Relaxed surfaces of TlPbZr2Hf4B10 (P3m1)

Miller indices refer to the conventional cell with roughly a = 3.2 Å, c = 25.6 Å. A slab's termination, or an adsorbate's site, needn't be the most stable one. Unless it was free, the lattice is the bulk crystal's, which may come from another functional.

A (0001) slab (10 B, 4 Hf, 1 Pb, 1 Tl and 2 Zr atoms), relaxed in r2SCAN with the first 14 atoms held:
18
Lattice="3.1788 0 0 -1.5894 2.7529 0 0 0 37.4012" pbc="T T F"
B 1.589 0.918 11.749
B 0 1.835 11.757
Hf 0 0 13.48
B 1.589 0.918 15.211
B 0 1.835 15.213
Hf 0 0 16.946
B 1.589 0.918 18.668
B 0 1.835 18.669
Hf 0 0 20.392
B 1.589 0.918 22.125
B 0 1.835 22.126
Hf 0 0 23.857
B 1.589 0.918 25.587
B 0 1.835 25.581
Tl 0 1.835 7.419
Zr 0 0 10.055
Zr 0 0 27.287
Pb 0 1.835 30.03

A (01-14) slab (50 B, 20 Hf, 5 Pb, 5 Tl and 10 Zr atoms), relaxed in r2SCAN with the first 31 atoms held:
90
Lattice="3.1788 0 0 0 27.7474 0 0 0 27.476" pbc="T T F"
Zr 0 3.742 11.606
B 0 13.114 11.553
B 1.589 5.676 11.769
Pb 0 25.608 12.149
B 0 20.92 12.177
Zr 1.589 22.852 12.341
B 1.589 13.477 12.396
B 0 6.034 12.614
Hf 0 15.423 12.554
B 1.589 17.379 12.708
Hf 1.589 7.987 12.77
B 0 9.941 12.924
Tl 1.589 1.769 13.458
B 0 17.743 13.55
Hf 1.589 19.696 13.705
B 1.589 10.303 13.767
Hf 0 12.26 13.921
B 0 21.643 13.863
Zr 1.589 4.834 14.133
B 1.589 14.206 14.08
B 0 6.769 14.296
B 1.589 22.012 14.703
Pb 1.589 26.701 14.676
B 0 14.569 14.922
Zr 0 23.945 14.868
B 1.589 7.126 15.141
Hf 1.589 16.516 15.081
B 0 18.472 15.234
Hf 0 9.079 15.296
B 1.589 11.034 15.451
Tl 0 2.862 15.985
B 0 4.104 7.648
Hf 0 13.359 7.623
Hf 1.589 5.894 7.73
B 1.589 15.124 7.796
B 0 7.747 8.021
Tl 1.589 27.173 8.105
B 0 15.574 8.46
B 1.589 8.163 8.696
Hf 1.589 17.504 8.708
Zr 1.589 2.801 8.765
Hf 0 10.078 8.925
B 0 19.31 8.939
B 1.589 12.039 9.037
Pb 1.589 24.234 9.129
B 0 4.688 9.282
B 1.589 19.779 9.594
Zr 0 21.649 9.797
B 0 12.408 9.866
B 1.589 4.99 10.1
Hf 1.589 14.321 10.084
B 0 16.299 10.194
Hf 0 6.929 10.298
B 1.589 8.87 10.414
Tl 0 0.729 10.731
B 1.589 16.666 11.026
B 0 9.243 11.238
Hf 0 18.591 11.235
B 1.589 20.536 11.346
Hf 1.589 11.187 11.399
B 1.589 18.856 16.062
Hf 0 20.808 16.174
B 0 11.385 16.293
Hf 1.589 13.35 16.39
B 1.589 22.752 16.401
B 0 15.283 16.615
Zr 0 5.92 16.72
B 1.589 7.851 16.795
B 0 23.127 17.238
Zr 1.589 25.108 17.377
Pb 0 0.198 17.539
B 1.589 15.651 17.45
B 0 8.236 17.587
Hf 0 17.66 17.609
B 1.589 19.615 17.769
Hf 1.589 10.167 17.87
B 0 12.111 17.996
B 0 20.046 18.465
B 1.589 12.565 18.657
Hf 1.589 21.86 18.71
Tl 1.589 3.996 18.811
Hf 0 14.308 18.921
B 0 23.815 18.979
Zr 1.589 7.298 19.242
B 0 8.907 19.171
B 1.589 16.35 19.203
B 1.589 24.277 19.633
B 0 16.544 19.657
Zr 0 25.983 20.072
Pb 1.589 1.117 20.354

A (10-14) slab (50 B, 20 Hf, 5 Pb, 5 Tl and 10 Zr atoms), relaxed in r2SCAN with the first 45 atoms held:
90
Lattice="3.1788 0 0 0 27.7474 0 0 0 29.7339" pbc="T T F"
B 1.589 1.299 11.96
Tl 1.589 24.418 11.959
Zr 0 27.119 12.127
B 0 8.743 12.179
Hf 1.589 6.798 12.338
B 1.589 16.186 12.398
B 0 4.843 12.493
Hf 0 14.233 12.554
B 1.589 12.281 12.709
B 1.589 4.477 13.334
Pb 0 20.51 13.268
Hf 0 2.524 13.49
B 1.589 0.578 13.648
B 0 11.916 13.551
Hf 1.589 9.961 13.705
B 0 8.015 13.864
Zr 0 17.39 13.918
B 1.589 15.452 14.08
B 0 0.207 14.487
Tl 0 23.326 14.485
B 1.589 7.65 14.706
Zr 1.589 26.027 14.653
Hf 0 5.705 14.865
B 0 15.093 14.925
B 1.589 3.751 15.019
Hf 1.589 13.141 15.081
B 0 11.188 15.236
Pb 1.589 19.418 15.795
B 0 3.384 15.861
Hf 1.589 1.432 16.016
B 1.589 10.823 16.078
Hf 0 8.868 16.232
B 0 27.233 16.175
B 1.589 6.923 16.391
Zr 1.589 16.297 16.445
B 0 14.36 16.607
Tl 1.589 22.233 17.012
B 1.589 26.862 17.014
B 0 6.558 17.233
Zr 0 24.934 17.18
Hf 1.589 4.613 17.392
B 0 2.658 17.546
B 1.589 14.001 17.452
Hf 0 12.048 17.607
B 1.589 10.096 17.763
Hf 0 16.252 7.599
B 1.589 14.488 7.81
B 0 14.044 8.481
Hf 1.589 12.085 8.702
Zr 0 19.379 8.71
B 0 10.288 8.937
B 1.589 17.528 9.035
B 1.589 9.81 9.601
Hf 0 7.853 9.845
B 0 17.207 9.861
B 1.589 6.025 10.064
Hf 1.589 15.297 10.096
B 0 13.323 10.192
Pb 1.589 21.668 10.195
B 0 5.55 10.731
Hf 1.589 3.589 11.005
B 1.589 12.965 11.027
B 0 1.735 11.244
Hf 0 11.038 11.232
B 1.589 9.094 11.332
Zr 1.589 18.49 11.324
B 0 16.549 11.578
B 1.589 2.304 18.39
Hf 0 0.342 18.495
B 0 9.638 18.486
Pb 0 18.306 18.574
Hf 1.589 7.816 18.724
B 1.589 26.157 18.72
B 0 5.845 18.991
Zr 0 15.286 19.074
B 1.589 13.268 19.195
B 0 25.777 19.555
B 1.589 5.363 19.658
B 0 13.076 19.667
Zr 1.589 23.818 19.713
Tl 0 21.151 19.767
Hf 0 3.552 19.89
B 1.589 1.582 20.117
B 0 1.114 20.782
Hf 1.589 27.06 21.035
Pb 1.589 17.098 21.326
B 0 25.098 21.296
B 1.589 24.643 21.963
Zr 0 22.942 22.393
Tl 1.589 20.079 22.46

A (01-14) slab (50 B, 20 Hf, 5 Pb, 5 Tl and 10 Zr atoms), relaxed in r2SCAN with the first 45 atoms held:
90
Lattice="3.1788 0 0 0 27.7474 0 0 0 29.7324" pbc="T T F"
Pb 1.589 26.701 11.933
B 1.589 22.012 11.961
Zr 0 23.945 12.125
B 0 14.569 12.18
Hf 1.589 16.516 12.338
B 1.589 7.126 12.398
B 0 18.472 12.492
Hf 0 9.079 12.554
B 1.589 11.034 12.708
Tl 0 2.862 13.242
B 1.589 18.835 13.334
Hf 0 20.788 13.49
B 0 11.396 13.552
B 1.589 22.736 13.647
Hf 1.589 13.353 13.705
Zr 0 5.927 13.917
B 0 15.299 13.864
B 1.589 7.861 14.08
Pb 0 0.046 14.46
B 0 23.105 14.488
B 1.589 15.662 14.706
Zr 1.589 25.037 14.652
B 0 8.219 14.925
Hf 0 17.608 14.865
B 1.589 19.564 15.019
Hf 1.589 10.172 15.081
B 0 12.126 15.235
Tl 1.589 3.954 15.769
B 0 19.928 15.861
Hf 1.589 21.881 16.016
B 1.589 12.488 16.078
Hf 0 14.445 16.232
B 0 23.828 16.174
Zr 1.589 7.019 16.444
B 1.589 16.391 16.39
B 0 8.954 16.607
Pb 1.589 1.139 16.987
B 1.589 24.197 17.014
B 0 16.754 17.233
Zr 0 26.13 17.179
Hf 1.589 18.701 17.391
B 1.589 9.311 17.452
B 0 20.657 17.545
Hf 0 11.264 17.607
B 1.589 13.219 17.762
Hf 0 7.058 7.597
B 1.589 8.822 7.809
B 0 9.268 8.477
Zr 0 3.95 8.706
Hf 1.589 11.225 8.702
B 0 13.023 8.935
B 1.589 5.791 9.039
B 1.589 13.502 9.598
Hf 0 15.46 9.846
B 0 6.115 9.863
Hf 1.589 8.019 10.095
B 1.589 17.288 10.063
B 0 9.991 10.191
Tl 1.589 1.678 10.278
B 0 17.762 10.729
B 1.589 10.346 11.028
Hf 1.589 19.725 11.005
Hf 0 12.276 11.232
B 0 21.57 11.244
Zr 1.589 4.838 11.326
B 1.589 14.219 11.333
B 0 6.768 11.58
Tl 0 5.012 18.38
B 1.589 21.01 18.39
B 0 13.671 18.488
Hf 0 22.973 18.494
Hf 1.589 15.498 18.724
B 1.589 24.916 18.719
Zr 0 8.023 19.038
B 0 17.468 18.992
B 1.589 10.034 19.19
B 0 25.29 19.554
B 0 10.225 19.662
B 1.589 17.952 19.659
Zr 1.589 27.266 19.709
Pb 0 2.315 19.856
Hf 0 19.764 19.889
B 1.589 21.733 20.115
B 0 22.203 20.782
Hf 1.589 24.005 21.032
Tl 1.589 6.046 21.195
B 0 25.959 21.282
B 1.589 26.402 21.951
Zr 0 0.351 22.414
Pb 1.589 3.181 22.668

A (01-13) slab (40 B, 16 Hf, 4 Pb, 4 Tl and 8 Zr atoms), relaxed in r2SCAN with the first 29 atoms held:
72
Lattice="3.1788 0 0 -1.5894 26.7744 0 0 0 26.5198" pbc="T T F"
Zr 1.589 4.727 11.178
Pb 0 25.596 11.164
B 1.589 10.206 11.331
B 0 6.637 11.523
Hf 0 12.14 11.668
B 0 17.632 11.817
B 1.589 14.062 12.01
Hf 1.589 19.563 12.155
B 1.589 6.913 12.398
B 0 21.486 12.496
Hf 0 8.843 12.737
Tl 0 2.588 12.836
B 0 14.344 12.883
B 1.589 10.774 13.076
Hf 1.589 16.267 13.224
B 1.589 21.774 13.368
B 0 18.2 13.562
Zr 0 23.683 13.713
Zr 0 5.576 13.797
Pb 1.589 26.445 13.783
B 0 11.055 13.949
B 1.589 7.487 14.142
Hf 1.589 12.989 14.287
B 1.589 18.482 14.435
B 0 14.911 14.628
Hf 0 20.412 14.774
B 0 7.763 15.017
B 1.589 22.335 15.115
Hf 1.589 9.692 15.356
Hf 0 7.253 7.617
B 1.589 9.018 7.969
Hf 1.589 14.678 8.118
Zr 0 4.066 8.444
B 0 16.413 8.457
B 0 9.394 8.671
B 1.589 5.867 8.944
Hf 1.589 11.267 9.114
B 1.589 16.807 9.157
B 0 13.224 9.406
Hf 0 18.711 9.584
Tl 1.589 1.685 9.796
B 0 6.118 9.787
B 1.589 20.527 9.965
Hf 1.589 8.005 10.181
B 1.589 13.514 10.263
B 0 9.932 10.481
Hf 0 15.406 10.663
B 0 20.922 10.66
B 1.589 17.357 10.951
Zr 1.589 22.76 11.101
B 1.589 15.176 15.51
Tl 1.589 3.411 15.563
B 0 11.609 15.704
Hf 0 17.158 15.852
B 0 22.628 15.998
B 1.589 19.072 16.223
Zr 1.589 24.577 16.323
Zr 1.589 6.331 16.491
B 1.589 11.954 16.45
Pb 1.589 0.579 16.785
B 0 8.318 16.815
Hf 0 13.695 16.858
B 0 19.438 16.962
B 1.589 8.467 17.306
B 1.589 15.706 17.328
Hf 1.589 21.223 17.354
B 0 15.867 17.795
B 0 23.149 17.788
Tl 0 4.203 18.459
B 1.589 23.533 18.488
Zr 0 25.167 19.116
Pb 0 1.204 19.62

A (10-10) slab (40 B, 16 Hf, 4 Pb, 4 Tl and 8 Zr atoms), relaxed in r2SCAN with the first 30 atoms held:
72
Lattice="3.1788 0 0 0 25.4688 0 0 0 26.0116" pbc="T T F"
Tl 0 1.531 11.171
B 0 5.787 11.171
B 0 9.244 11.171
B 0 12.7 11.171
B 0 16.157 11.171
B 0 19.612 11.171
Pb 0 23.932 11.171
B 1.589 5.78 12.088
B 1.589 9.241 12.088
B 1.589 12.699 12.088
B 1.589 16.156 12.088
B 1.589 19.617 12.088
Zr 0 4.077 13.006
Hf 0 7.511 13.006
Hf 0 10.976 13.006
Hf 0 14.422 13.006
Hf 0 17.887 13.006
Zr 0 21.326 13.006
Tl 1.589 1.531 13.923
B 1.589 5.787 13.923
B 1.589 9.244 13.923
B 1.589 12.7 13.923
B 1.589 16.157 13.923
B 1.589 19.612 13.923
Pb 1.589 23.932 13.923
B 0 5.78 14.841
B 0 9.241 14.841
B 0 12.699 14.841
B 0 16.156 14.841
B 0 19.617 14.841
Zr 0 20.96 7.448
Hf 0 7.542 7.641
Hf 0 14.421 7.644
Pb 1.589 23.64 7.862
Tl 1.589 1.377 8.135
B 1.589 5.941 8.518
B 1.589 9.09 8.512
B 1.589 12.865 8.511
B 1.589 15.987 8.51
B 1.589 19.666 8.537
B 0 5.829 9.315
B 0 9.23 9.325
B 0 12.724 9.323
B 0 16.127 9.322
B 0 19.592 9.35
Zr 1.589 4.135 10.168
Hf 1.589 10.977 10.214
Hf 1.589 17.862 10.238
Zr 1.589 21.371 10.246
Hf 1.589 7.518 10.348
Hf 1.589 14.424 10.354
Hf 1.589 10.975 15.657
Hf 1.589 17.879 15.662
Zr 1.589 4.002 15.769
Hf 1.589 7.537 15.777
Hf 1.589 14.418 15.794
Zr 1.589 21.274 15.87
B 0 5.819 16.675
B 0 9.27 16.686
B 0 12.675 16.689
B 0 16.162 16.686
B 0 19.552 16.705
Tl 0 1.508 17.01
Pb 0 23.865 16.972
B 1.589 5.709 17.487
B 1.589 9.411 17.495
B 1.589 12.536 17.498
B 1.589 16.293 17.499
B 1.589 19.412 17.51
Hf 0 10.974 18.366
Hf 0 17.841 18.376
Zr 0 4.374 18.509

A (01-12) slab (40 B, 16 Hf, 4 Pb, 4 Tl and 8 Zr atoms), relaxed in r2SCAN with the first 29 atoms held:
72
Lattice="3.1788 0 0 0 26.0571 0 0 0 26.4608" pbc="T T F"
B 1.589 20.526 11.222
Hf 0 15.26 11.421
B 0 6.432 11.452
B 1.589 10.002 11.619
B 1.589 17.149 11.952
Hf 0 11.892 12.149
B 0 20.726 12.117
Tl 0 2.272 12.351
B 1.589 6.619 12.35
B 1.589 13.771 12.682
Zr 1.589 22.589 12.653
B 0 17.342 12.849
Hf 0 8.505 12.882
Pb 0 25.331 13
B 1.589 10.392 13.412
Hf 1.589 19.229 13.38
Zr 0 5.148 13.607
B 0 13.963 13.579
B 0 21.108 13.912
B 1.589 7.014 14.143
Hf 1.589 15.842 14.112
B 0 10.584 14.31
B 0 17.731 14.642
Hf 1.589 12.474 14.84
B 1.589 21.307 14.808
Tl 1.589 2.854 15.042
B 0 7.201 15.041
Zr 0 23.171 15.344
B 0 14.352 15.373
Hf 0 7.459 7.613
Zr 0 4.211 8.089
Hf 1.589 18.086 8.126
B 1.589 9.17 8.156
B 0 19.796 8.64
B 1.589 5.953 8.783
Hf 1.589 14.733 8.847
B 0 9.472 8.889
Tl 1.589 1.685 9.123
B 0 16.567 9.296
B 1.589 20.112 9.366
Hf 1.589 11.28 9.511
B 0 6.108 9.651
Zr 0 21.926 9.938
Pb 1.589 24.694 9.883
B 0 13.198 9.991
B 1.589 16.78 10.174
Hf 1.589 7.934 10.25
B 0 9.823 10.743
Hf 0 18.623 10.748
Zr 1.589 4.578 10.851
B 1.589 13.392 10.879
B 1.589 17.931 15.532
Hf 1.589 9.114 15.572
Pb 1.589 25.931 15.998
B 0 10.965 16.115
Hf 0 19.855 16.062
B 1.589 14.496 16.276
Zr 1.589 5.636 16.359
B 1.589 21.701 16.637
Hf 0 16.382 16.789
B 0 7.583 16.882
B 1.589 11.225 16.892
B 1.589 7.687 17.383
B 1.589 18.335 17.375
B 0 21.98 17.405
Hf 0 12.915 17.476
B 0 18.422 17.89
Tl 0 3.288 18.022
B 1.589 14.832 18.138
Zr 1.589 23.561 18.15
B 0 14.969 18.63
Pb 0 0.236 18.902

A (10-14) slab (50 B, 20 Hf, 5 Pb, 5 Tl and 10 Zr atoms), relaxed in r2SCAN with the first 31 atoms held:
90
Lattice="3.1788 0 0 0 27.7474 0 0 0 27.4755" pbc="T T F"
B 0 5.569 12.023
Pb 1.589 21.603 11.957
Hf 1.589 3.617 12.179
B 1.589 13.008 12.241
B 0 1.671 12.337
Hf 0 11.053 12.395
B 1.589 9.108 12.554
Zr 1.589 18.482 12.608
B 0 16.545 12.77
B 1.589 1.299 13.177
Tl 1.589 24.418 13.175
Zr 0 27.119 13.343
B 0 8.743 13.395
Hf 1.589 6.798 13.554
B 1.589 16.186 13.614
B 0 4.843 13.709
Hf 0 14.233 13.77
B 1.589 12.281 13.926
Pb 0 20.51 14.484
B 1.589 4.477 14.55
Hf 0 2.524 14.706
B 0 11.916 14.767
B 1.589 0.578 14.864
Hf 1.589 9.961 14.922
B 0 8.015 15.081
Zr 0 17.39 15.135
B 1.589 15.452 15.297
B 0 0.207 15.703
Tl 0 23.326 15.702
B 1.589 7.65 15.922
Zr 1.589 26.027 15.87
Zr 1.589 20.38 7.401
Tl 1.589 26.92 7.723
B 1.589 11.086 7.819
B 0 18.727 7.847
Zr 0 1.868 8.179
B 1.589 3.486 8.302
B 0 10.886 8.273
B 1.589 18.308 8.54
Hf 1.589 8.848 8.555
B 0 7.111 8.821
Hf 0 16.36 8.773
Pb 0 22.725 8.824
B 1.589 14.555 9.013
B 1.589 6.654 9.482
Hf 0 4.722 9.618
B 0 14.134 9.714
B 1.589 2.785 9.881
Hf 1.589 12.188 9.871
B 0 10.186 10.027
Zr 0 19.616 10.091
B 1.589 17.627 10.242
Tl 0 25.504 10.275
B 0 2.394 10.67
Zr 1.589 0.473 10.789
B 1.589 9.819 10.861
Hf 0 7.89 11.088
B 0 17.272 11.08
B 1.589 5.926 11.186
Hf 1.589 15.334 11.305
B 0 13.387 11.417
Hf 0 5.725 16.076
B 0 15.079 16.14
B 1.589 3.781 16.239
Hf 1.589 13.125 16.236
B 0 11.197 16.448
B 0 3.407 17.06
Hf 1.589 1.467 17.176
B 1.589 10.828 17.279
Hf 0 8.855 17.39
Pb 1.589 19.327 17.399
B 0 27.276 17.375
B 1.589 6.943 17.608
Zr 1.589 16.165 17.743
B 0 14.283 17.862
B 1.589 26.965 18.187
B 0 6.574 18.435
B 1.589 13.815 18.529
Tl 1.589 22.281 18.51
Hf 1.589 4.615 18.551
Zr 0 25.082 18.691
B 0 2.701 18.779
Hf 0 12.029 18.767
B 1.589 10.098 19.01
B 1.589 2.288 19.452
Hf 0 0.431 19.743
B 0 9.65 19.677
B 1.589 26.395 19.829
Hf 1.589 7.886 19.852
Pb 0 17.862 20.028

A (01-13) slab (40 B, 16 Hf, 4 Pb, 4 Tl and 8 Zr atoms), relaxed in r2SCAN with the first 36 atoms held:
72
Lattice="3.1788 0 0 -1.5894 26.7744 0 0 0 28.7236" pbc="T T F"
B 0 17.632 11.817
B 1.589 14.062 12.01
Hf 1.589 19.563 12.155
B 1.589 6.913 12.398
B 0 21.486 12.496
Hf 0 8.843 12.737
Tl 0 2.588 12.836
B 0 14.344 12.883
B 1.589 10.774 13.076
Hf 1.589 16.267 13.224
B 1.589 21.774 13.368
B 0 18.2 13.562
Zr 0 23.683 13.713
Zr 0 5.576 13.797
Pb 1.589 26.445 13.783
B 0 11.055 13.949
B 1.589 7.487 14.142
Hf 1.589 12.989 14.287
B 1.589 18.482 14.435
B 0 14.911 14.628
Hf 0 20.412 14.774
B 0 7.763 15.017
B 1.589 22.335 15.115
Hf 1.589 9.692 15.356
Tl 1.589 3.438 15.455
B 1.589 15.193 15.502
B 0 11.624 15.695
Hf 0 17.116 15.843
B 0 22.624 15.986
B 1.589 19.049 16.181
Zr 1.589 24.532 16.332
Pb 1.589 0.519 16.401
Zr 1.589 6.425 16.415
B 1.589 11.904 16.568
B 0 8.336 16.761
Hf 0 13.838 16.906
Hf 0 7.302 7.608
B 1.589 9.044 7.983
Zr 0 4.123 8.398
B 0 9.421 8.688
B 1.589 5.907 8.926
Hf 1.589 11.342 9.103
B 0 13.115 9.508
Tl 1.589 1.694 9.73
B 0 6.149 9.776
Hf 1.589 8.023 10.19
B 1.589 13.529 10.209
B 0 9.97 10.472
Hf 0 15.455 10.651
Pb 0 25.446 10.761
Zr 1.589 4.736 11.116
B 1.589 17.256 11.055
Zr 1.589 22.776 11.124
B 1.589 10.253 11.332
B 0 6.634 11.545
Hf 0 12.148 11.716
B 0 19.314 17.046
B 1.589 8.52 17.294
B 1.589 15.745 17.324
Hf 1.589 21.262 17.335
B 0 23.173 17.749
B 0 16.164 18.027
Tl 0 4.316 18.285
Hf 1.589 17.931 18.428
B 1.589 23.449 18.619
B 0 19.846 18.818
Zr 0 25.423 19.011
Pb 0 1.407 19.312
B 1.589 20.214 19.524
Hf 0 21.969 19.948
B 1.589 23.946 20.431
B 0 24.1 20.908

A (10-12) slab (40 B, 16 Hf, 4 Pb, 4 Tl and 8 Zr atoms), relaxed in r2SCAN with the first 33 atoms held:
72
Lattice="3.1788 0 0 0 26.0571 0 0 0 27.8885" pbc="T T F"
Hf 0 9.565 11.62
B 0 18.394 11.651
B 1.589 14.822 11.818
B 1.589 7.678 12.151
B 0 4.098 12.316
Hf 0 12.933 12.349
B 1.589 18.205 12.549
Pb 0 22.616 12.564
Zr 1.589 2.24 12.853
B 1.589 11.056 12.882
B 0 7.482 13.048
Hf 0 16.32 13.081
Tl 0 25.614 13.212
Hf 1.589 5.597 13.579
B 1.589 14.435 13.612
B 0 10.861 13.778
Zr 0 19.681 13.807
B 0 3.718 14.112
Hf 1.589 8.984 14.311
B 1.589 17.812 14.342
B 0 14.24 14.509
B 0 7.096 14.842
B 1.589 3.517 15.007
Hf 1.589 12.352 15.039
B 0 17.623 15.24
Pb 1.589 22.034 15.255
Zr 0 1.658 15.544
B 0 10.474 15.572
B 1.589 6.9 15.738
Hf 1.589 15.738 15.771
Tl 1.589 25.033 15.903
Hf 0 5.015 16.27
B 0 13.853 16.303
B 1.589 12.049 7.842
Hf 0 17.401 7.82
B 0 11.952 8.325
Zr 0 20.653 8.326
B 1.589 15.707 8.354
Hf 1.589 9.996 8.983
B 1.589 18.899 8.996
B 0 15.426 9.118
Pb 1.589 23.163 9.391
B 0 8.292 9.574
Hf 1.589 13.547 9.641
B 0 18.742 9.863
Tl 1.589 0.214 10.08
Zr 0 2.926 10.173
B 0 11.613 10.178
B 1.589 7.999 10.322
Hf 1.589 16.91 10.457
Hf 0 6.194 10.939
B 0 15.019 10.94
B 1.589 11.417 11.068
Zr 1.589 20.265 11.074
B 1.589 4.311 11.463
B 1.589 10.287 16.455
Zr 1.589 19.198 16.562
B 1.589 3.148 16.829
Hf 0 8.38 16.95
B 1.589 13.56 17.097
B 0 17.245 17.09
B 1.589 6.584 17.573
Hf 0 11.869 17.601
B 1.589 17.153 17.596
B 0 2.967 17.724
Pb 0 21.401 18.236
Zr 1.589 1.079 18.336
B 0 6.303 18.318
Tl 0 24.408 18.812
Hf 1.589 4.573 18.917
B 0 2.667 19.584
B 1.589 2.576 20.081

A (10-13) slab (40 B, 16 Hf, 4 Pb, 4 Tl and 8 Zr atoms), relaxed in r2SCAN with the first 36 atoms held:
72
Lattice="3.1788 0 0 1.5894 26.7744 0 0 0 28.7232" pbc="T T F"
B 3.179 6.526 11.816
B 1.589 10.099 12.01
Hf 1.589 4.598 12.155
B 1.589 17.246 12.398
B 3.179 2.675 12.497
Hf 3.179 15.317 12.737
B 3.179 9.815 12.883
Pb 3.179 21.633 12.856
B 1.589 13.388 13.076
Hf 1.589 7.894 13.224
B 1.589 2.385 13.367
B 3.179 5.963 13.563
Zr 3.179 0.481 13.715
Zr 3.179 18.588 13.798
Tl 3.179 24.551 13.802
B 3.179 13.104 13.949
B 1.589 16.674 14.142
Hf 1.589 11.172 14.287
B 1.589 5.677 14.435
B 3.179 9.25 14.629
Hf 3.179 3.748 14.774
B 3.179 16.396 15.017
B 1.589 1.826 15.115
Hf 1.589 14.468 15.356
B 1.589 8.966 15.501
Pb 1.589 20.784 15.475
B 3.179 12.539 15.695
Hf 3.179 7.045 15.843
B 3.179 1.535 15.986
B 1.589 5.113 16.181
Zr 3.179 26.406 16.333
Zr 1.589 17.739 16.417
Tl 1.589 23.702 16.421
B 1.589 12.255 16.568
B 3.179 15.825 16.761
Hf 3.179 10.323 16.906
Hf 3.179 16.864 7.613
B 1.589 15.123 7.983
Zr 3.179 20.057 8.424
B 3.179 14.744 8.691
B 1.589 18.258 8.929
Hf 1.589 12.819 9.103
B 3.179 11.048 9.508
Pb 1.589 22.46 9.745
B 3.179 18.017 9.778
B 1.589 10.632 10.21
Hf 1.589 16.138 10.191
B 3.179 14.192 10.472
Hf 3.179 8.704 10.65
Tl 1.589 25.491 10.754
Zr 1.589 1.406 11.113
B 1.589 6.905 11.057
Zr 1.589 19.424 11.126
B 1.589 13.908 11.332
B 3.179 17.528 11.548
Hf 3.179 12.012 11.715
B 3.179 4.849 17.045
Hf 1.589 2.904 17.335
B 1.589 8.417 17.324
B 1.589 15.647 17.3
B 3.179 0.99 17.751
B 3.179 8 18.026
Pb 3.179 19.811 18.322
Hf 1.589 6.233 18.427
B 1.589 0.722 18.62
B 3.179 4.32 18.818
Zr 1.589 25.543 19.035
Tl 3.179 22.759 19.234
B 1.589 3.955 19.522
Hf 3.179 2.2 19.955
B 1.589 0.232 20.436
B 3.179 0.085 20.918
